Relaxed structures from a DFT study of MeOH adsorbed on Mo(110), with half a layer of O in threefold hollows (2×1)

They can include metastable forms and reference structures, such as a clean host or a free molecule. Learned potentials proposed many of the starting structures, and made any amorphous part.

A slab (CH4Mo64O9), relaxed in r2SCAN+rVV10 with the first 32 atoms held:
78
Lattice="10.8912 0 0 -3.6304 10.2683 0 0 0 25" pbc="T T F"
Mo 0.908 1.284 5
Mo 3.63 1.284 5
Mo 6.353 1.284 5
Mo 9.076 1.284 5
Mo 0 3.851 5
Mo 2.723 3.851 5
Mo 5.446 3.851 5
Mo 8.168 3.851 5
Mo -0.908 6.418 5
Mo 1.815 6.418 5
Mo 4.538 6.418 5
Mo 7.261 6.418 5
Mo -1.815 8.985 5
Mo 0.908 8.985 5
Mo 3.63 8.985 5
Mo 6.353 8.985 5
Mo 0 0 7.223
Mo 2.723 0 7.223
Mo 5.446 0 7.223
Mo 8.168 0 7.223
Mo -0.908 2.567 7.223
Mo 1.815 2.567 7.223
Mo 4.538 2.567 7.223
Mo 7.261 2.567 7.223
Mo -1.815 5.134 7.223
Mo 0.908 5.134 7.223
Mo 3.63 5.134 7.223
Mo 6.353 5.134 7.223
Mo -2.723 7.701 7.223
Mo 0 7.701 7.223
Mo 2.723 7.701 7.223
Mo 5.446 7.701 7.223
Mo 3.612 1.292 9.425
Mo 9.053 1.301 9.432
Mo 2.71 3.873 9.441
Mo 8.146 3.864 9.428
Mo 1.812 6.423 9.441
Mo 7.244 6.434 9.424
Mo 0.889 8.998 9.427
Mo 6.338 9.011 9.421
Mo 0.905 1.293 9.481
Mo 6.344 1.291 9.487
Mo -0.007 3.857 9.483
Mo 5.429 3.871 9.491
Mo -0.912 6.424 9.48
Mo 4.536 6.429 9.487
Mo -1.821 8.991 9.483
Mo 3.624 8.995 9.48
Mo 5.335 0.072 11.637
Mo 10.776 0.08 11.628
Mo 4.42 2.635 11.612
Mo 9.859 2.642 11.631
Mo 8.946 5.215 11.628
Mo 2.616 7.779 11.613
Mo 8.066 7.784 11.621
Mo 1.814 2.519 11.676
Mo 7.265 2.538 11.703
Mo 0.903 5.095 11.682
Mo 6.367 5.106 11.687
Mo 0.02 7.666 11.694
Mo 5.469 7.682 11.673
Mo -0.888 10.232 11.697
Mo 4.55 10.242 11.698
Mo 3.487 5.148 11.753
O 1.303 0.904 12.813
O 6.738 0.91 12.82
O 0.393 3.469 12.813
O 5.828 3.479 12.824
O -0.51 6.038 12.807
O 5.038 6.112 12.846
O -1.418 8.609 12.812
O 4.032 8.608 12.803
O 3.162 4.966 14.005
H 3.987 5.429 14.241
H 1.977 3.412 14.608
H 3.734 3.094 14.739
C 2.943 3.835 14.872
H 2.919 4.182 15.906

A slab (CH4Mo64O9), relaxed in r2SCAN+rVV10 with the first 32 atoms held:
78
Lattice="10.8912 0 0 -3.6304 10.2683 0 0 0 25" pbc="T T F"
Mo 0.908 1.284 5
Mo 3.63 1.284 5
Mo 6.353 1.284 5
Mo 9.076 1.284 5
Mo 0 3.851 5
Mo 2.723 3.851 5
Mo 5.446 3.851 5
Mo 8.168 3.851 5
Mo -0.908 6.418 5
Mo 1.815 6.418 5
Mo 4.538 6.418 5
Mo 7.261 6.418 5
Mo -1.815 8.985 5
Mo 0.908 8.985 5
Mo 3.63 8.985 5
Mo 6.353 8.985 5
Mo 0 0 7.223
Mo 2.723 0 7.223
Mo 5.446 0 7.223
Mo 8.168 0 7.223
Mo -0.908 2.567 7.223
Mo 1.815 2.567 7.223
Mo 4.538 2.567 7.223
Mo 7.261 2.567 7.223
Mo -1.815 5.134 7.223
Mo 0.908 5.134 7.223
Mo 3.63 5.134 7.223
Mo 6.353 5.134 7.223
Mo -2.723 7.701 7.223
Mo 0 7.701 7.223
Mo 2.723 7.701 7.223
Mo 5.446 7.701 7.223
Mo 3.609 1.297 9.431
Mo 9.062 1.297 9.426
Mo 2.704 3.867 9.431
Mo 8.148 3.869 9.436
Mo 1.798 6.431 9.431
Mo 7.249 6.422 9.442
Mo 0.89 9.005 9.429
Mo 6.33 9.004 9.418
Mo 0.903 1.293 9.485
Mo 6.349 1.289 9.478
Mo -0.015 3.87 9.493
Mo 5.435 3.852 9.478
Mo -0.908 6.427 9.493
Mo 4.54 6.421 9.486
Mo -1.821 8.995 9.473
Mo 3.623 8.993 9.482
Mo 5.334 0.08 11.63
Mo 10.785 0.076 11.635
Mo 4.431 2.659 11.625
Mo 9.873 2.654 11.63
Mo 3.528 5.223 11.633
Mo 2.617 7.78 11.63
Mo 8.06 7.824 11.585
Mo 1.833 2.539 11.7
Mo 7.261 2.519 11.667
Mo 0.927 5.108 11.703
Mo 6.385 5.142 11.721
Mo 8.979 5.161 11.691
Mo 0.015 7.661 11.696
Mo 5.458 7.679 11.688
Mo -0.887 10.243 11.698
Mo 4.561 10.238 11.695
O 1.3 0.912 12.818
O 6.756 0.904 12.81
O 5.864 3.448 12.834
O 0.409 3.477 12.823
O -0.484 6.057 12.845
O 4.941 6.059 12.832
O -1.408 8.608 12.812
O 4.029 8.617 12.815
O 7.697 5.162 13.729
H 7.314 4.33 14.059
H 8.292 7.001 14.42
C 7.67 6.18 14.769
H 6.642 6.504 14.925
H 8.1 5.76 15.677

A slab (CH4Mo64O9), relaxed in r2SCAN+rVV10 with the first 32 atoms held:
78
Lattice="10.8912 0 0 -3.6304 10.2683 0 0 0 25" pbc="T T F"
Mo 0.908 1.284 5
Mo 3.63 1.284 5
Mo 6.353 1.284 5
Mo 9.076 1.284 5
Mo 0 3.851 5
Mo 2.723 3.851 5
Mo 5.446 3.851 5
Mo 8.168 3.851 5
Mo -0.908 6.418 5
Mo 1.815 6.418 5
Mo 4.538 6.418 5
Mo 7.261 6.418 5
Mo -1.815 8.985 5
Mo 0.908 8.985 5
Mo 3.63 8.985 5
Mo 6.353 8.985 5
Mo 0 0 7.223
Mo 2.723 0 7.223
Mo 5.446 0 7.223
Mo 8.168 0 7.223
Mo -0.908 2.567 7.223
Mo 1.815 2.567 7.223
Mo 4.538 2.567 7.223
Mo 7.261 2.567 7.223
Mo -1.815 5.134 7.223
Mo 0.908 5.134 7.223
Mo 3.63 5.134 7.223
Mo 6.353 5.134 7.223
Mo -2.723 7.701 7.223
Mo 0 7.701 7.223
Mo 2.723 7.701 7.223
Mo 5.446 7.701 7.223
Mo 3.611 1.294 9.428
Mo 9.053 1.3 9.432
Mo 2.712 3.871 9.443
Mo 8.147 3.863 9.427
Mo 1.813 6.423 9.439
Mo 7.244 6.434 9.423
Mo 0.888 8.999 9.427
Mo 6.337 9.009 9.421
Mo 0.905 1.293 9.482
Mo 6.343 1.291 9.487
Mo -0.006 3.857 9.481
Mo 5.428 3.87 9.492
Mo -0.914 6.425 9.478
Mo 4.535 6.427 9.489
Mo -1.821 8.992 9.483
Mo 3.625 8.996 9.479
Mo 5.334 0.074 11.637
Mo 10.777 0.079 11.628
Mo 4.421 2.638 11.624
Mo 9.859 2.64 11.629
Mo 8.948 5.216 11.626
Mo 2.618 7.779 11.61
Mo 8.068 7.785 11.62
Mo 1.819 2.524 11.687
Mo 7.269 2.536 11.7
Mo 0.895 5.093 11.666
Mo 6.372 5.106 11.684
Mo 0.021 7.667 11.693
Mo 5.47 7.683 11.673
Mo -0.888 10.233 11.697
Mo 4.55 10.239 11.699
Mo 3.487 5.17 11.759
O 1.3 0.903 12.811
O 6.739 0.91 12.819
O 0.392 3.467 12.81
O 5.835 3.482 12.816
O -0.506 6.036 12.809
O 5.055 6.106 12.849
O -1.415 8.609 12.813
O 4.03 8.602 12.808
O 3.172 5.006 14.018
H 3.966 5.528 14.238
H 1.259 4.672 14.662
H 1.786 6.37 14.788
C 2.088 5.327 14.913
H 2.41 5.143 15.938

A slab (CH4Mo64O9), relaxed in rev-vdW-DF2 with the first 32 atoms held:
78
Lattice="10.9054 0 0 -3.6351 10.2817 0 0 0 25.0325" pbc="T T F"
Mo 0.909 1.286 5.006
Mo 3.635 1.286 5.006
Mo 6.361 1.286 5.006
Mo 9.088 1.286 5.006
Mo 0 3.856 5.006
Mo 2.727 3.856 5.006
Mo 5.453 3.856 5.006
Mo 8.179 3.856 5.006
Mo -0.909 6.426 5.006
Mo 1.817 6.426 5.006
Mo 4.544 6.426 5.006
Mo 7.27 6.426 5.006
Mo -1.817 8.997 5.006
Mo 0.909 8.997 5.006
Mo 3.635 8.997 5.006
Mo 6.361 8.997 5.006
Mo 0 0 7.232
Mo 2.727 0 7.232
Mo 5.453 0 7.232
Mo 8.179 0 7.232
Mo -0.909 2.57 7.232
Mo 1.817 2.57 7.232
Mo 4.544 2.57 7.232
Mo 7.27 2.57 7.232
Mo -1.817 5.141 7.232
Mo 0.909 5.141 7.232
Mo 3.635 5.141 7.232
Mo 6.361 5.141 7.232
Mo -2.727 7.711 7.232
Mo 0 7.711 7.232
Mo 2.727 7.711 7.232
Mo 5.453 7.711 7.232
Mo 3.613 1.3 9.442
Mo 9.072 1.3 9.437
Mo 2.706 3.872 9.441
Mo 8.157 3.875 9.447
Mo 1.799 6.44 9.442
Mo 0.889 9.017 9.44
Mo 6.337 9.017 9.43
Mo 0.902 1.295 9.497
Mo 6.356 1.29 9.489
Mo -0.016 3.875 9.506
Mo 5.442 3.858 9.492
Mo -0.911 6.436 9.504
Mo 4.545 6.429 9.498
Mo 7.257 6.431 9.453
Mo -1.823 9.008 9.485
Mo 3.627 9.005 9.494
Mo 5.337 0.086 11.645
Mo 4.431 2.666 11.641
Mo 9.883 2.66 11.647
Mo 3.528 5.234 11.649
Mo 2.617 7.798 11.644
Mo 8.069 7.838 11.6
Mo 10.795 0.085 11.65
Mo 1.829 2.548 11.71
Mo 7.262 2.53 11.677
Mo 0.922 5.12 11.713
Mo 6.383 5.154 11.734
Mo 8.987 5.179 11.702
Mo 0.008 7.679 11.705
Mo 5.458 7.695 11.699
Mo -0.898 10.261 11.708
Mo 4.558 10.258 11.704
O 1.307 0.916 12.842
O 6.769 0.91 12.834
O 0.412 3.485 12.847
O -1.408 8.621 12.836
O 4.038 8.632 12.839
O 5.87 3.458 12.858
O -0.479 6.068 12.865
O 4.944 6.071 12.857
O 7.708 5.158 13.754
H 7.308 4.312 14.065
H 8.283 7.005 14.474
C 7.684 6.155 14.822
H 6.646 6.457 15.013
H 8.148 5.722 15.717

A slab (CH4Mo64O9), relaxed in vdW-DF2 with the first 32 atoms held:
78
Lattice="11.1831 0 0 -3.7277 10.5435 0 0 0 25.67" pbc="T T F"
Mo 0.932 1.318 5.134
Mo 3.727 1.318 5.134
Mo 6.523 1.318 5.134
Mo 9.319 1.318 5.134
Mo 0 3.954 5.134
Mo 2.796 3.954 5.134
Mo 5.592 3.954 5.134
Mo 8.387 3.954 5.134
Mo -0.932 6.59 5.134
Mo 1.864 6.59 5.134
Mo 4.66 6.59 5.134
Mo 7.456 6.59 5.134
Mo -1.864 9.226 5.134
Mo 0.932 9.226 5.134
Mo 3.727 9.226 5.134
Mo 6.523 9.226 5.134
Mo 0 0 7.417
Mo 2.796 0 7.417
Mo 5.592 0 7.417
Mo 8.387 0 7.417
Mo -0.932 2.636 7.417
Mo 1.864 2.636 7.417
Mo 4.66 2.636 7.417
Mo 7.456 2.636 7.417
Mo -1.864 5.272 7.417
Mo 0.932 5.272 7.417
Mo 3.727 5.272 7.417
Mo 6.523 5.272 7.417
Mo -2.796 7.907 7.417
Mo 0 7.907 7.417
Mo 2.796 7.907 7.417
Mo 5.592 7.907 7.417
Mo 0.929 1.327 9.741
Mo 3.705 1.334 9.683
Mo 6.522 1.324 9.734
Mo 9.303 1.333 9.678
Mo -0.014 3.973 9.748
Mo 2.775 3.972 9.684
Mo 5.586 3.958 9.737
Mo 8.365 3.974 9.686
Mo -0.932 6.597 9.748
Mo 1.845 6.605 9.684
Mo 4.665 6.592 9.743
Mo 7.442 6.598 9.693
Mo -1.867 9.237 9.729
Mo 0.912 9.247 9.68
Mo 3.723 9.234 9.738
Mo 6.498 9.247 9.67
Mo 5.458 0.084 11.945
Mo 11.057 0.079 11.949
Mo 4.527 2.727 11.941
Mo 10.119 2.729 11.941
Mo 3.6 5.361 11.949
Mo 2.668 7.995 11.942
Mo 8.257 8.037 11.901
Mo 1.894 2.597 12.014
Mo 7.468 2.582 11.982
Mo 0.97 5.236 12.018
Mo 6.565 5.267 12.03
Mo 9.202 5.311 11.99
Mo 0.03 7.861 12.01
Mo 5.616 7.876 12.002
Mo -0.899 10.508 12.014
Mo 4.694 10.506 12.009
O 1.335 0.924 13.14
O 6.938 0.922 13.132
O 6.012 3.536 13.148
O 0.42 3.561 13.143
O 5.07 6.21 13.15
O -1.448 8.825 13.135
O 4.14 8.838 13.136
O -0.498 6.211 13.156
O 7.909 5.259 14.244
H 7.442 4.459 14.555
H 8.576 7.074 14.983
C 7.9 6.289 15.312
H 6.886 6.669 15.436
H 8.271 5.84 16.232

A slab (CH4Mo64O9), relaxed in RPBE with the first 32 atoms held:
78
Lattice="10.9969 0 0 -3.6656 10.3679 0 0 0 25.2425" pbc="T T F"
Mo 0.917 1.297 5.048
Mo 3.665 1.297 5.048
Mo 6.415 1.297 5.048
Mo 9.164 1.297 5.048
Mo 0 3.888 5.048
Mo 2.749 3.888 5.048
Mo 5.499 3.888 5.048
Mo 8.247 3.888 5.048
Mo -0.917 6.48 5.048
Mo 1.833 6.48 5.048
Mo 4.582 6.48 5.048
Mo 7.331 6.48 5.048
Mo -1.833 9.072 5.048
Mo 0.917 9.072 5.048
Mo 3.665 9.072 5.048
Mo 6.415 9.072 5.048
Mo 0 0 7.293
Mo 2.749 0 7.293
Mo 5.499 0 7.293
Mo 8.247 0 7.293
Mo -0.917 2.592 7.293
Mo 1.833 2.592 7.293
Mo 4.582 2.592 7.293
Mo 7.331 2.592 7.293
Mo -1.833 5.184 7.293
Mo 0.917 5.184 7.293
Mo 3.665 5.184 7.293
Mo 6.415 5.184 7.293
Mo -2.749 7.776 7.293
Mo 0 7.776 7.293
Mo 2.749 7.776 7.293
Mo 5.499 7.776 7.293
Mo 3.644 1.315 9.525
Mo 9.146 1.308 9.518
Mo 2.727 3.903 9.521
Mo 8.233 3.911 9.532
Mo 1.813 6.497 9.518
Mo 7.325 6.488 9.531
Mo 0.896 9.095 9.516
Mo 6.393 9.089 9.517
Mo 0.908 1.304 9.579
Mo 6.41 1.305 9.573
Mo -0.017 3.907 9.583
Mo 5.491 3.894 9.575
Mo -0.923 6.488 9.588
Mo 4.576 6.489 9.572
Mo -1.839 9.084 9.57
Mo 3.659 9.079 9.575
Mo 5.384 0.086 11.736
Mo 10.885 0.082 11.743
Mo 4.463 2.683 11.743
Mo 9.961 2.678 11.728
Mo 3.54 5.271 11.736
Mo 2.641 7.867 11.732
Mo 8.138 7.872 11.714
Mo 7.325 2.549 11.783
Mo 1.84 2.562 11.807
Mo 0.922 5.157 11.797
Mo 6.399 5.156 11.774
Mo 0.013 7.749 11.791
Mo 5.509 7.746 11.8
Mo -0.908 10.341 11.806
Mo 4.595 10.335 11.804
Mo 9.031 5.226 11.856
O 1.316 0.915 12.947
O 6.823 0.909 12.941
O 0.412 3.507 12.944
O 4.994 6.097 12.939
O -1.422 8.69 12.937
O 4.075 8.69 12.943
O 5.932 3.508 12.96
O -0.444 6.143 12.962
O 8.341 4.889 14.248
H 7.525 4.367 14.354
H -1.565 6.312 15.253
C 8.503 5.757 15.407
H 7.658 6.455 15.492
H 8.581 5.144 16.315
